Relaxed structures: R-3c RhF3(0001) on R-3c Al2O3(0001)

2 cells of RhF3(0001) on 2 of Al2O3(0001), with [11-20] along [1-210]; the film is strained by −1.8% and −1.8% in the plane and +2.6% along its normal. The learned potential PET-MAD placed the film on the substrate, for up to three pairs of terminations. DFT then relaxed up to 6 Å on each side of the interface, with the rest of the substrate held and the rest of the film rigid, and the same atoms of each slab alone.

The interface (32 Al, 60 F, 48 O and 20 Rh atoms), relaxed in r2SCAN+rVV10:
160
Lattice="4.7491 0 0 0 8.2256 0 0 0 51.84" pbc="T T F"
Al 0.001 2.742 6.52
Al 2.375 6.855 6.52
O 3.249 0.062 6.713
O 0.804 1.268 6.713
O 3.071 2.781 6.712
O 0.875 4.175 6.713
O 3.178 5.381 6.713
O 0.697 6.894 6.712
Al 2.375 1.37 7.595
Al 0 5.483 7.595
Al 0 0 7.859
Al 2.375 4.112 7.859
O 1.637 0.089 8.86
O 3.853 1.371 8.861
O 1.634 2.649 8.859
O 4.012 4.202 8.86
O 1.478 5.484 8.861
O 4.009 6.762 8.859
Al 0 2.741 9.734
Al 2.375 6.854 9.734
Al 2.374 1.371 10.191
Al 0 5.484 10.191
O 0.727 1.482 11.037
O 3.295 2.742 11.037
O 0.727 4.001 11.037
O 3.102 5.595 11.037
O 0.92 6.855 11.037
O 3.102 8.114 11.037
Al 0 0 11.875
Al 2.375 4.113 11.875
Al 0 2.742 12.357
Al 2.375 6.855 12.357
O 1.454 0 13.195
O 4.022 1.26 13.195
O 1.647 2.853 13.195
O 3.829 4.113 13.195
O 1.647 5.372 13.195
O 4.022 6.966 13.195
Al 2.375 1.371 14.033
Al 0 5.484 14.033
Al 0 0 14.516
Al 2.375 4.113 14.516
O 3.102 0.111 15.354
O 0.92 1.371 15.354
O 3.102 2.631 15.354
O 0.727 4.224 15.354
O 3.295 5.484 15.354
O 0.727 6.743 15.354
Al 0 2.742 16.192
Al 2.375 6.855 16.192
Al 2.375 1.371 16.675
Al 0 5.484 16.675
O 4.022 1.482 17.513
O 1.454 2.742 17.513
O 4.022 4.001 17.513
O 1.647 5.595 17.513
O 3.829 6.855 17.513
O 1.647 8.114 17.513
Al 0 0.011 18.339
Al 2.374 4.103 18.346
Al 2.376 6.88 18.829
Al 4.748 2.719 18.858
O 0.718 6.94 19.646
O 0.765 1.257 19.652
O 3.109 2.862 19.716
O 0.916 4.135 19.665
O 3.081 5.376 19.693
O 3.299 8.214 19.692
Al 4.731 5.482 20.415
Al 2.375 1.389 20.743
Al 0.025 0.035 20.912
Al 2.36 4.079 21
O 1.576 0.068 21.775
O 3.893 1.3 21.802
O 1.589 2.72 21.837
O 4.017 6.731 21.825
O 4.061 4.13 21.858
O 1.596 5.559 21.896
Al 2.432 7.104 22.646
Al 0.033 2.501 22.701
Rh 0.058 5.444 23.087
F 0.776 1.421 24.046
F 3.39 2.733 24.039
F 3.202 8.052 24.007
F 1.044 6.904 24.096
F 0.826 3.916 24.155
F 3.107 5.521 24.162
Rh 0.048 0.009 25.214
Rh 2.472 4.005 25.264
F 1.647 0.031 26.371
F 3.932 1.328 26.369
F 1.709 2.588 26.397
F 4.074 4.114 26.39
F 1.589 5.38 26.391
F 4.064 6.787 26.357
Rh 0.077 2.677 27.519
Rh 2.433 6.804 27.493
F 3.212 5.404 28.645
F 3.269 8.172 28.641
F 0.828 1.267 28.67
F 3.22 2.73 28.663
F 0.911 4.04 28.673
F 0.839 6.833 28.652
Rh 2.442 1.314 29.804
Rh 0.068 5.426 29.804
F 4.033 1.343 30.967
F 1.622 2.695 30.953
F 4.042 4.021 30.958
F 1.659 5.456 30.967
F 3.996 6.807 30.953
F 1.667 8.134 30.958
Rh 2.441 4.056 32.12
Rh 0.067 8.168 32.12
F 0.888 1.305 33.285
F 3.23 2.655 33.267
F 0.836 4.09 33.275
F 3.263 5.418 33.285
F 0.855 6.767 33.267
F 3.211 8.202 33.275
Rh 0.068 2.684 34.436
Rh 2.442 6.797 34.436
F 4.042 1.28 35.59
F 1.659 2.714 35.599
F 3.996 4.066 35.585
F 1.667 5.392 35.59
F 4.033 6.827 35.599
F 1.622 8.178 35.585
Rh 2.441 1.314 36.752
Rh 0.067 5.427 36.752
F 0.836 1.348 37.907
F 3.263 2.676 37.917
F 0.855 4.026 37.899
F 3.211 5.46 37.907
F 0.888 6.789 37.917
F 3.23 8.138 37.899
Rh 2.442 4.055 39.068
Rh 0.068 8.168 39.068
F 3.996 1.324 40.218
F 1.667 2.65 40.223
F 4.033 4.085 40.231
F 1.622 5.436 40.218
F 4.042 6.763 40.223
F 1.659 8.198 40.231
Rh 0.082 2.691 41.399
Rh 2.424 6.784 41.381
F 3.164 5.261 42.383
F 3.179 2.661 42.451
F 0.801 6.785 42.505
F 0.873 1.347 42.615
F 0.865 4.081 42.581
F 3.246 8.116 42.588
Rh 4.595 5.356 43.708
Rh 2.51 1.374 43.78
F 3.89 3.969 44.692
F 1.802 2.739 44.807
F 3.389 6.461 44.816
F 4.146 1.163 44.857
Rh 0.223 7.58 45.058
F 1.052 5.753 45.217
F 1.909 0.259 45.27

The strained slab of R-3c RhF3(0001) alone (60 F and 20 Rh atoms), relaxed in r2SCAN+rVV10:
80
Lattice="4.7491 0 0 0 8.2256 0 0 0 35.84" pbc="T T F"
F 3.867 7.916 7.117
F 2.999 5.202 7.167
Rh 4.695 6.092 7.295
F 3.106 2.695 7.544
F 0.741 4.289 7.559
F 1.548 7.191 7.559
F 1.032 1.408 7.715
Rh 2.381 4.038 8.609
Rh 0.305 0.02 8.668
F 4.023 4.046 9.743
F 4.014 1.279 9.774
F 1.637 5.513 9.8
F 1.712 2.733 9.921
F 4.097 6.826 9.863
F 1.707 0.13 10.023
Rh 0.048 2.69 10.963
Rh 2.479 6.833 11.011
F 3.198 2.722 12.123
F 0.864 4.069 12.119
F 3.234 5.384 12.108
F 0.809 1.327 12.178
F 0.869 6.845 12.157
F 3.306 8.174 12.187
Rh 2.44 1.331 13.293
Rh 0.066 5.444 13.293
F 1.62 2.712 14.443
F 4.04 4.039 14.448
F 3.994 6.825 14.443
F 1.665 8.152 14.448
F 4.031 1.361 14.457
F 1.657 5.473 14.457
Rh 2.439 4.073 15.61
Rh 0.064 8.186 15.61
F 0.886 1.323 16.774
F 3.227 2.672 16.756
F 0.834 4.107 16.764
F 3.261 5.436 16.774
F 0.853 6.785 16.756
F 3.209 8.22 16.764
Rh 0.066 2.702 17.925
Rh 2.44 6.815 17.925
F 4.04 1.297 19.08
F 1.657 2.731 19.089
F 3.994 4.083 19.075
F 1.665 5.41 19.08
F 4.031 6.844 19.089
F 1.62 8.196 19.075
Rh 2.439 1.331 20.242
Rh 0.064 5.444 20.242
F 0.834 1.365 21.397
F 3.261 2.694 21.407
F 0.853 4.043 21.389
F 3.209 5.478 21.397
F 0.886 6.807 21.407
F 3.227 8.156 21.389
Rh 2.44 4.073 22.558
Rh 0.066 8.186 22.558
F 3.994 1.341 23.707
F 1.665 2.668 23.712
F 4.031 4.102 23.721
F 1.62 5.454 23.707
F 4.04 6.781 23.712
F 1.657 8.215 23.721
Rh 0.079 2.709 24.889
Rh 2.422 6.801 24.871
F 3.177 2.678 25.941
F 3.162 5.278 25.872
F 0.799 6.802 25.994
F 0.871 1.365 26.105
F 0.862 4.099 26.07
F 3.244 8.134 26.078
Rh 4.593 5.373 27.198
Rh 2.507 1.392 27.27
F 3.888 3.986 28.181
F 4.144 1.18 28.347
F 1.8 2.756 28.296
F 3.387 6.479 28.305
Rh 0.221 7.598 28.548
F 1.05 5.771 28.707
F 1.907 0.276 28.759
